Relaxed structures: P-3m1 Ge2Sb2Te5(0001) on P4/nmm SrHBr(001)

6 cells of Ge2Sb2Te5(0001) on 5 of SrHBr(001), with [11-20] along [100]; the film is strained by −0.7% and −4.5% in the plane and +2.8% along its normal. The learned potential PET-MAD placed the film on the substrate, for up to three pairs of terminations. DFT then relaxed up to 6 Å on each side of the interface, with the rest of the substrate held and the rest of the film rigid, and the same atoms of each slab alone.

The interface (30 Br, 24 Ge, 30 H, 24 Sb, 30 Sr and 60 Te atoms), relaxed in r2SCAN+rVV10:
198
Lattice="4.2132 0 0 0 21.0661 0 0 0 69.12" pbc="T T F"
Br 2.106 0.003 6.847
Br 2.106 4.216 6.847
Br 2.106 8.429 6.847
Br 2.106 12.642 6.847
Br 2.106 16.856 6.847
Sr 0.001 2.108 8.124
Sr 0.001 6.322 8.124
Sr 0.001 10.535 8.124
Sr 0.001 14.748 8.124
Sr 0.001 18.961 8.124
H 0.002 0.003 9.461
H 2.102 2.108 9.46
H 0.002 4.216 9.461
H 2.102 6.321 9.46
H 0.002 8.429 9.461
H 2.102 10.534 9.46
H 0.002 12.642 9.461
H 2.102 14.748 9.46
H 0.002 16.855 9.461
H 2.102 18.961 9.46
Sr 2.1 0.002 10.811
Sr 2.1 4.215 10.811
Sr 2.1 8.429 10.811
Sr 2.1 12.642 10.811
Sr 2.1 16.855 10.811
Br 0 2.107 11.987
Br 0 6.32 11.987
Br 0 10.533 11.987
Br 0 14.746 11.987
Br 0 18.959 11.987
Br 2.107 0 14.183
Br 2.107 4.213 14.183
Br 2.107 8.426 14.183
Br 2.107 12.64 14.183
Br 2.107 16.853 14.183
Sr 0 2.107 15.345
Sr 0 6.32 15.345
Sr 0 10.533 15.345
Sr 0 14.746 15.345
Sr 0 18.959 15.345
H 0 0 16.707
H 2.107 2.107 16.707
H 0 4.213 16.707
H 2.107 6.32 16.707
H 0 8.426 16.707
H 2.107 10.533 16.707
H 0 12.64 16.707
H 2.107 14.746 16.707
H 0 16.853 16.707
H 2.107 18.959 16.707
Sr 2.107 0 18.068
Sr 2.107 4.213 18.068
Sr 2.107 8.426 18.068
Sr 2.107 12.64 18.068
Sr 2.107 16.853 18.068
Br 0 2.107 19.23
Br 0 6.32 19.23
Br 0 10.533 19.23
Br 0 14.746 19.23
Br 0 18.959 19.23
Br 2.107 0 21.427
Br 2.107 4.213 21.427
Br 2.107 8.426 21.427
Br 2.107 12.64 21.427
Br 2.107 16.853 21.427
Sr 0.005 2.1 22.576
Sr 4.208 6.323 22.577
Sr 0.004 10.541 22.575
Sr 4.212 14.748 22.574
Sr 4.21 18.952 22.574
H 2.119 2.1 23.926
H 0 4.21 23.929
H 2.093 6.322 23.927
H 4.212 8.438 23.928
H 2.116 10.542 23.928
H 0.005 12.649 23.93
H 2.104 14.748 23.93
H 4.208 16.847 23.929
H 2.099 18.951 23.928
H 0.003 21.052 23.927
Sr 2.107 4.208 25.25
Sr 2.103 8.44 25.254
Sr 2.114 12.651 25.267
Sr 2.098 16.846 25.269
Sr 2.112 21.049 25.256
Br 0.049 2.084 26.471
Br 4.162 6.329 26.469
Br 0.038 10.558 26.493
Br 4.205 14.752 26.513
Br 4.185 18.936 26.498
Te 3.118 9.564 29.942
Te 1.069 13.099 29.893
Te 3.131 16.653 29.879
Te 1.07 20.188 29.915
Te 3.117 2.613 29.963
Te 1.079 6.075 29.98
Sb 1.045 15.479 31.636
Sb 1.04 1.441 31.697
Sb 3.142 4.942 31.73
Sb 1.042 8.445 31.706
Sb 3.138 11.96 31.661
Sb 3.143 18.995 31.654
Te 3.136 0.315 33.744
Te 1.054 10.861 33.735
Te 3.142 14.368 33.709
Te 1.055 17.873 33.713
Te 1.057 3.829 33.773
Te 3.136 7.347 33.767
Ge 3.14 2.697 35.446
Ge 1.033 6.208 35.446
Ge 3.14 9.719 35.446
Ge 1.033 13.23 35.446
Ge 3.14 16.741 35.446
Ge 1.033 20.252 35.446
Te 1.043 1.527 37.208
Te 3.15 5.038 37.208
Te 1.043 8.549 37.208
Te 3.15 12.06 37.208
Te 1.043 15.571 37.208
Te 3.15 19.082 37.208
Ge 3.14 0.363 38.971
Ge 1.033 3.874 38.971
Ge 3.14 7.385 38.971
Ge 1.033 10.896 38.971
Ge 3.14 14.407 38.971
Ge 1.033 17.918 38.971
Te 3.147 2.717 40.673
Te 1.04 6.228 40.673
Te 3.147 9.739 40.673
Te 1.04 13.25 40.673
Te 3.147 16.761 40.673
Te 1.04 20.272 40.673
Sb 1.036 1.556 42.755
Sb 3.143 5.067 42.755
Sb 1.036 8.578 42.755
Sb 3.143 12.089 42.755
Sb 1.036 15.6 42.755
Sb 3.143 19.111 42.755
Te 3.15 0.409 44.503
Te 1.043 3.92 44.503
Te 3.15 7.431 44.503
Te 1.043 10.942 44.503
Te 3.15 14.453 44.503
Te 1.043 17.964 44.503
Te 3.143 2.649 47.713
Te 1.036 6.16 47.713
Te 3.143 9.671 47.713
Te 1.036 13.182 47.713
Te 3.143 16.693 47.713
Te 1.036 20.204 47.713
Sb 1.033 1.507 49.465
Sb 3.139 5.018 49.465
Sb 1.033 8.529 49.465
Sb 3.139 12.04 49.465
Sb 1.033 15.551 49.465
Sb 3.139 19.062 49.465
Te 3.145 0.339 51.554
Te 1.039 3.85 51.554
Te 3.145 7.361 51.554
Te 1.039 10.872 51.554
Te 3.145 14.383 51.554
Te 1.039 17.894 51.554
Ge 3.14 2.697 53.255
Ge 1.033 6.208 53.255
Ge 3.14 9.719 53.255
Ge 1.033 13.23 53.255
Ge 3.14 16.741 53.255
Ge 1.033 20.252 53.255
Te 1.043 1.527 55.017
Te 3.15 5.038 55.017
Te 1.043 8.549 55.017
Te 3.15 12.06 55.017
Te 1.043 15.571 55.017
Te 3.15 19.082 55.017
Ge 3.14 0.363 56.781
Ge 1.033 3.874 56.781
Ge 3.14 7.385 56.781
Ge 1.033 10.896 56.781
Ge 3.14 14.407 56.781
Ge 1.033 17.918 56.781
Te 3.148 2.746 58.477
Te 1.041 6.257 58.477
Te 3.148 9.768 58.477
Te 1.041 13.279 58.477
Te 3.148 16.79 58.477
Te 1.041 20.301 58.477
Sb 1.039 1.615 60.546
Sb 3.146 5.126 60.546
Sb 1.039 8.637 60.546
Sb 3.146 12.148 60.546
Sb 1.039 15.659 60.546
Sb 3.146 19.17 60.546
Te 3.152 0.478 62.298
Te 1.045 3.989 62.298
Te 3.152 7.5 62.298
Te 1.045 11.011 62.298
Te 3.152 14.522 62.298
Te 1.045 18.033 62.298

The strained slab of P-3m1 Ge2Sb2Te5(0001) alone (24 Ge, 24 Sb and 60 Te atoms), relaxed in r2SCAN+rVV10:
108
Lattice="4.2132 0 0 0 21.0661 0 0 0 46.08" pbc="T T F"
Te 3.151 2.586 6.857
Te 1.044 6.097 6.857
Te 3.15 9.608 6.858
Te 1.044 13.121 6.856
Te 3.151 16.63 6.855
Te 1.044 20.139 6.858
Sb 1.038 1.431 8.609
Sb 3.145 4.942 8.609
Sb 1.037 8.453 8.61
Sb 3.144 11.966 8.609
Sb 1.038 15.477 8.609
Sb 3.145 18.985 8.611
Te 3.15 0.321 10.666
Te 1.042 3.832 10.666
Te 3.149 7.343 10.666
Te 1.042 10.854 10.666
Te 3.149 14.365 10.666
Te 1.043 17.876 10.667
Ge 3.139 2.697 12.377
Ge 1.032 6.208 12.377
Ge 3.139 9.719 12.377
Ge 1.032 13.23 12.377
Ge 3.139 16.741 12.377
Ge 1.032 20.252 12.377
Te 1.042 1.526 14.139
Te 3.149 5.037 14.139
Te 1.042 8.548 14.139
Te 3.149 12.059 14.139
Te 1.042 15.57 14.139
Te 3.149 19.081 14.139
Ge 3.139 0.363 15.902
Ge 1.032 3.874 15.902
Ge 3.139 7.385 15.902
Ge 1.032 10.896 15.902
Ge 3.139 14.407 15.902
Ge 1.032 17.918 15.902
Te 3.146 2.717 17.604
Te 1.04 6.228 17.604
Te 3.146 9.739 17.604
Te 1.04 13.25 17.604
Te 3.146 16.761 17.604
Te 1.04 20.272 17.604
Sb 1.035 1.556 19.685
Sb 3.142 5.067 19.685
Sb 1.035 8.578 19.685
Sb 3.142 12.089 19.685
Sb 1.035 15.6 19.685
Sb 3.142 19.111 19.685
Te 3.149 0.408 21.434
Te 1.042 3.919 21.434
Te 3.149 7.43 21.434
Te 1.042 10.941 21.434
Te 3.149 14.452 21.434
Te 1.042 17.963 21.434
Te 3.142 2.649 24.644
Te 1.036 6.16 24.644
Te 3.142 9.671 24.644
Te 1.036 13.182 24.644
Te 3.142 16.693 24.644
Te 1.036 20.204 24.644
Sb 1.032 1.506 26.395
Sb 3.139 5.017 26.395
Sb 1.032 8.528 26.395
Sb 3.139 12.039 26.395
Sb 1.032 15.55 26.395
Sb 3.139 19.061 26.395
Te 3.145 0.339 28.485
Te 1.038 3.85 28.485
Te 3.145 7.361 28.485
Te 1.038 10.872 28.485
Te 3.145 14.383 28.485
Te 1.038 17.894 28.485
Ge 3.139 2.697 30.186
Ge 1.032 6.208 30.186
Ge 3.139 9.719 30.186
Ge 1.032 13.23 30.186
Ge 3.139 16.741 30.186
Ge 1.032 20.252 30.186
Te 1.042 1.526 31.948
Te 3.149 5.037 31.948
Te 1.042 8.548 31.948
Te 3.149 12.059 31.948
Te 1.042 15.57 31.948
Te 3.149 19.081 31.948
Ge 3.139 0.363 33.712
Ge 1.032 3.874 33.712
Ge 3.139 7.385 33.712
Ge 1.032 10.896 33.712
Ge 3.139 14.407 33.712
Ge 1.032 17.918 33.712
Te 3.147 2.745 35.408
Te 1.04 6.256 35.408
Te 3.147 9.767 35.408
Te 1.04 13.278 35.408
Te 3.147 16.789 35.408
Te 1.04 20.3 35.408
Sb 1.038 1.615 37.477
Sb 3.145 5.126 37.477
Sb 1.038 8.637 37.477
Sb 3.145 12.148 37.477
Sb 1.038 15.659 37.477
Sb 3.145 19.17 37.477
Te 3.151 0.477 39.229
Te 1.044 3.988 39.229
Te 3.151 7.499 39.229
Te 1.044 11.01 39.229
Te 3.151 14.521 39.229
Te 1.044 18.032 39.229
